Relaxed surfaces of Ag3Si3Pb2P6 (I-43m)

Miller indices refer to the conventional cell with roughly a = 10.4 Å. A slab's termination, or an adsorbate's site, needn't be the most stable one. Unless it was free, the lattice is the bulk crystal's, which may come from another functional.

A (110) slab (12 Ag, 24 P, 8 Pb and 12 Si atoms), relaxed in r2SCAN+rVV10 with the first 21 atoms held:
56
Lattice="9.0551 0 0 -3.0184 8.5372 0 0 0 27.7562" pbc="T T F"
P 0.757 1.07 11.323
Si 7.546 1.067 11.304
P 6.774 3.198 11.298
Si -1.509 7.47 11.304
P 0.757 7.452 11.298
Ag 4.203 3.431 11.702
Ag 1.834 5.106 11.702
Pb 4.247 0.793 13.153
Ag 1.834 2.594 13.153
Pb -0.668 4.269 13.153
Ag 4.203 5.944 13.153
P 6.774 6.41 13.153
P 3.786 8.523 13.153
Ag 4.203 3.431 14.603
Ag 1.834 5.106 14.603
P 0.757 1.07 14.982
Si 7.546 1.067 15.001
P 6.774 3.198 15.008
Si -1.509 7.47 15.001
P 0.757 7.452 15.008
Pb 4.247 6.006 16.162
P 3.616 5.114 7.07
P 6.798 3.72 7.35
P 1.241 7.65 7.35
Ag 7.275 1.419 7.772
Ag -1.088 7.332 7.772
Si 4.674 3.376 7.888
Si 1.625 5.532 7.888
Pb 1.167 1.651 8.648
Si 7.526 4.272 9.432
Si 1.519 8.519 9.432
P 3.754 2.116 9.468
P 0.743 4.245 9.468
P 6.723 6.371 9.542
P 3.765 8.462 9.542
Pb 4.116 5.821 9.923
Si 4.529 0.02 16.843
P 3.811 2.156 16.814
Si -1.491 4.277 16.843
P 0.762 4.312 16.814
P 6.79 0.027 16.851
P -2.238 6.411 16.851
Pb 1.269 1.795 17.528
P 6.814 3.306 18.728
P 3.692 5.221 18.672
P 0.846 7.526 18.728
Si 4.553 3.114 18.757
Si 1.418 5.33 18.757
Ag 7.962 1.058 19.029
Ag -1.656 7.859 19.029
Ag 4.93 6.972 19.905
Ag 1.662 2.35 20.426
Pb 5.542 0.043 20.607
Pb -1.807 5.239 20.607
P 4.111 2.291 20.747
P 0.79 4.64 20.747

A (110) slab (12 Ag, 24 P, 8 Pb and 12 Si atoms), relaxed in r2SCAN+rVV10:
56
Lattice="9.0551 0 0 -3.0184 8.5372 0 0 0 29.2315" pbc="T T F"
P 4.067 1.724 7.362
P 3.902 7.469 7.868
Pb 1.474 2.203 8.186
P 0.217 6.701 8.231
Si 1.782 8.245 8.191
P 6.977 3.172 8.825
Si 4.799 3.213 8.919
Si 1.513 5.038 9.027
P 3.735 5.576 9.067
Ag 8.032 0.829 9.424
Ag -1.619 7.793 9.638
Pb 7.205 5 10.714
Pb 5.365 0.237 10.838
P 3.752 2.424 10.821
Ag 1.218 1.722 11.046
P 0.714 4.27 11.006
Ag 4.893 6.916 11.002
Ag 7.755 0.949 12.377
Ag -1.861 7.711 12.47
P 0.686 7.612 12.696
P 6.704 3.33 12.8
Si 4.447 3.354 12.755
Si 1.419 5.476 12.768
P 3.685 5.483 12.788
Pb 1.087 1.893 13.918
Si 4.413 0.129 14.579
P 6.682 0.163 14.6
P 3.653 2.259 14.567
P 0.645 4.432 14.631
Si 7.431 4.398 14.653
P 6.672 6.528 14.664
Pb 4.106 6.161 15.314
P 0.667 1.215 16.443
P 0.667 7.598 16.432
Si 7.455 1.207 16.464
P 6.722 3.344 16.536
Si -1.59 7.623 16.476
Ag 4.176 3.442 16.762
Ag 1.718 5.218 16.855
P 6.75 0.001 18.225
Ag 1.874 2.648 18.23
Ag 4.236 5.991 18.185
Pb -0.672 4.506 18.393
P -2.285 6.693 18.41
Pb 4.187 0.731 18.518
Ag 4.418 3.525 19.594
Ag 1.995 5.097 19.807
Si 7.55 0.769 20.204
P 0.716 1.307 20.165
Si -1.237 7.481 20.312
P 0.94 7.441 20.406
P 6.254 2.433 21.001
Si -1.236 3.976 21.04
Pb 4.493 6.471 21.045
P 0.883 3.201 21.364
P -1.969 5.993 21.87

A (100) slab (12 Ag, 24 P, 8 Pb and 12 Si atoms), relaxed in r2SCAN+rVV10 with the first 22 atoms held:
56
Lattice="10.4559 0 0 0 10.4559 0 0 0 24.1355" pbc="T T F"
Si 2.614 0 10.386
Si 7.842 0 10.386
Si 0 2.614 10.386
Ag 5.228 3.176 10.386
Ag 3.176 5.228 10.386
Ag 7.279 5.228 10.386
Ag 5.228 7.279 10.386
Si 0 7.842 10.386
P 3.934 1.311 11.68
P 9.162 1.294 11.698
P 1.311 3.934 11.68
P 9.145 6.522 11.68
P 6.522 9.145 11.68
P 1.294 9.162 11.698
Ag 5.228 5.228 12.438
Pb 7.356 3.1 12.515
Pb 3.1 7.356 12.515
Si 5.228 0 13
Si 0 5.228 13
Pb 2.128 2.128 13.486
Pb 8.328 8.328 13.486
Ag 0 0 13.563
Pb 8.049 2.196 7.028
Pb 1.717 8.708 7.395
Si 5.2 10.326 7.678
Pb 4.026 2.489 7.816
Pb 7.279 7.273 7.762
Ag 10.159 0.354 7.973
Si 9.561 5.725 8.356
Ag 5.254 5.159 8.527
P 6.488 1.228 9.003
P 1.154 6.517 8.964
P 1.554 1.521 9.062
P 9.01 3.729 9.056
P 8.974 8.997 9.081
P 3.827 9.082 9.062
P 3.939 3.929 13.965
P 6.519 6.524 13.967
P 6.471 1.331 14.432
P 9.109 3.99 14.417
P 1.342 6.465 14.427
P 3.988 9.116 14.425
Ag 10.439 2.05 15.544
Si 5.033 2.776 15.509
Si 2.788 5.03 15.504
Si 7.67 5.426 15.504
Si 5.423 7.673 15.508
Ag 8.4 -0.001 15.554
Ag 0.009 8.395 15.556
Ag 2.05 10.444 15.555
P 3.385 1.865 16.814
P 1.865 3.372 16.789
P 6.04 4.414 16.842
P 4.42 6.033 16.844
P 8.59 7.065 16.815
P 7.078 8.585 16.806

A (211) slab (18 Ag, 36 P, 12 Pb and 18 Si atoms), relaxed in r2SCAN+rVV10 with the first 34 atoms held:
84
Lattice="9.0551 0 0 0 14.7869 0 0 0 26.822" pbc="T T F"
Ag 1.184 7.393 11.012
Pb 1.229 4.384 11.075
Pb 1.229 10.403 11.075
P 3.786 3.684 11.479
P 3.755 7.393 11.479
P 3.786 11.102 11.479
Ag 1.834 0 11.931
P 6.774 1.855 12.535
Si 4.528 5.545 12.539
P 6.794 5.539 12.521
Si 4.528 9.242 12.539
P 6.794 9.248 12.521
P 6.774 12.932 12.535
Ag 4.203 1.451 12.768
Ag 4.203 13.336 12.768
Pb 8.387 0 13.606
P 0.757 3.684 13.62
Si 7.546 3.697 13.606
P 0.768 7.393 13.592
P 0.757 11.102 13.62
Si 7.546 11.09 13.606
Ag 1.834 1.451 14.443
Pb 7.265 7.393 14.399
Ag 1.834 13.336 14.443
Si 1.509 5.545 14.673
P 3.775 5.564 14.676
Si 1.509 9.242 14.673
P 3.775 9.223 14.676
Ag 4.203 0 15.281
Pb 4.247 3.01 15.343
Pb 4.247 11.777 15.343
P 6.774 0 15.748
P 6.804 3.709 15.747
P 6.804 11.078 15.747
P 8.601 3.518 7.631
P 8.601 11.269 7.631
P 8.958 0 7.692
P 3.886 5.402 7.894
P 3.886 9.384 7.894
P 3.288 1.975 8.027
P 3.288 12.811 8.027
Ag 1.481 5.008 8.115
Ag 1.481 9.779 8.115
Ag 0.147 7.393 8.436
Si 1.003 1.905 8.463
Si 1.003 12.882 8.463
Pb 5.141 7.393 9.112
P 7.175 0 9.18
Si 4.356 3.691 9.167
P 6.996 3.655 9.246
Si 4.356 11.096 9.167
P 6.996 11.132 9.246
Pb 4.102 0 9.685
Ag 7.658 5.948 10.187
Ag 7.658 8.839 10.187
Si 7.63 1.869 10.475
Si 7.63 12.918 10.475
P 0.774 1.836 10.672
P 0.774 12.951 10.672
Ag 4.776 7.393 15.982
P 0.784 1.787 16.803
Si 7.583 1.847 16.791
P 0.873 5.609 16.826
P 0.873 9.178 16.826
Si 7.583 12.94 16.791
P 0.784 13 16.803
Ag 7.405 5.778 16.969
Ag 7.405 9.009 16.969
Si 1.253 3.685 17.936
Si 1.253 11.101 17.936
P 3.727 0 17.952
P 3.569 3.735 18.18
P 3.569 11.052 18.18
Ag 4.769 5.939 18.261
Ag 4.769 8.848 18.261
Si 4.745 1.906 18.454
Pb 2.082 7.393 18.526
Si 4.745 12.88 18.454
Pb 1.052 0 18.856
P 6.89 2.028 18.933
P 6.89 12.759 18.933
Ag 7.07 7.393 19.103
Pb 8.087 4.438 19.664
Pb 8.087 10.349 19.664

A (321) slab (24 Ag, 48 P, 16 Pb and 24 Si atoms), relaxed in r2SCAN+rVV10 with the first 50 atoms held:
112
Lattice="9.0551 0 0 -3.0184 22.5873 0 0 0 27.897" pbc="T T F"
Ag 1.834 4.871 11.702
P 6.794 15.74 11.836
P 0.757 10.069 11.865
Si 7.546 10.084 11.853
Si 4.528 15.73 11.853
Pb 4.247 3.17 12.292
Ag 1.834 7.72 12.251
Ag 1.834 21.29 12.304
P 0.768 13.716 12.537
P -2.282 19.355 12.546
P 6.804 2.407 12.556
Ag 4.203 6.137 12.799
Ag 4.203 19.708 12.852
P 0.737 0.41 13.247
Si 1.509 11.697 13.25
Si -1.509 17.344 13.25
P 6.774 6.049 13.257
P 3.775 11.715 13.257
Pb -1.79 13.564 13.33
P 0.757 17.353 13.267
Pb 4.247 9.081 13.429
Ag 4.203 22.557 13.4
P 0.757 4.03 13.93
Si 7.546 4.033 13.948
Si 1.509 15.327 13.948
P 3.775 15.308 13.948
Pb -0.668 20.974 13.948
P 6.804 9.691 13.958
Ag 1.834 19.391 14.497
Si 1.509 2.017 14.647
P 0.757 7.673 14.631
Si 7.546 7.664 14.647
P 3.775 2.002 14.659
Ag 1.834 22.24 15.045
Ag 4.852 13.224 15.098
Pb 4.247 17.69 15.086
P 3.786 5.65 15.332
P 0.737 11.288 15.341
P -2.251 16.927 15.35
Ag 7.221 11.641 15.646
Ag 4.203 20.657 15.593
Si 4.528 3.63 16.044
Si 1.509 9.277 16.044
P 0.737 14.931 16.042
P 6.794 3.648 16.051
Pb 1.229 5.497 16.125
P 3.775 9.286 16.061
P -2.282 20.569 16.052
Pb 7.265 1.014 16.224
Ag -1.834 14.49 16.195
P 1.183 22.446 7.387
Pb 1.451 2.472 7.835
Ag -1.123 22.112 7.909
P 3.642 20.096 8.112
P 3.879 3.44 8.323
P -2.318 18.698 8.647
Si 1.581 20.674 8.631
P 6.803 1.442 8.974
Si 4.542 1.48 9.03
Si 4.644 18.602 9.366
P 6.999 4.891 9.522
Pb 1.474 11.417 9.622
P 3.948 10.493 9.719
Ag -1.818 16.605 9.683
P -2.366 21.887 9.913
Ag 4.543 5.139 10.101
P 4.248 14.194 10.191
P 6.989 8.62 10.277
P 0.76 2.92 10.421
Pb 4.074 21.833 10.43
Si 7.54 2.965 10.47
Ag 1.879 14.201 10.491
Pb 1.148 17.106 10.541
Si -1.571 19.85 10.451
P 0.702 19.814 10.479
Ag 4.535 8.19 10.678
P 3.771 0.809 11.115
Pb -0.661 6.518 11.072
Si 4.601 12.091 11.111
P 6.86 12.095 11.142
Si 1.513 0.939 11.199
P 3.73 17.775 11.199
P 0.749 1.64 16.675
P 6.849 7.301 16.717
Si -1.508 18.537 16.742
P 0.734 18.612 16.739
Si 4.595 7.242 16.813
Ag 4.797 11.367 17.045
Pb 2.042 12.684 17.201
Si -1.568 22.256 17.449
Ag 4.678 14.339 17.507
P 0.704 22.144 17.474
Si 1.239 16.549 17.57
P 3.516 16.541 17.598
Ag 7.843 5.246 17.812
Pb 7.107 9.627 18.009
P 0.759 9.611 18.138
P 3.602 20.208 18.109
P 3.819 3.367 18.219
Ag 1.236 3.541 18.268
Si 4.673 18.279 18.276
Si 4.531 1.298 18.56
P -2.291 17.759 18.728
Si 4.489 22.218 18.707
P 4.457 7.2 19.01
Ag 2.175 7.88 18.955
Pb 1.038 19.958 19.101
Ag 7.714 2.912 19.199
P -2.47 22.378 19.508
Ag -2.112 20 19.612
P 6.211 1.025 19.92
Pb 5.545 4.876 19.852
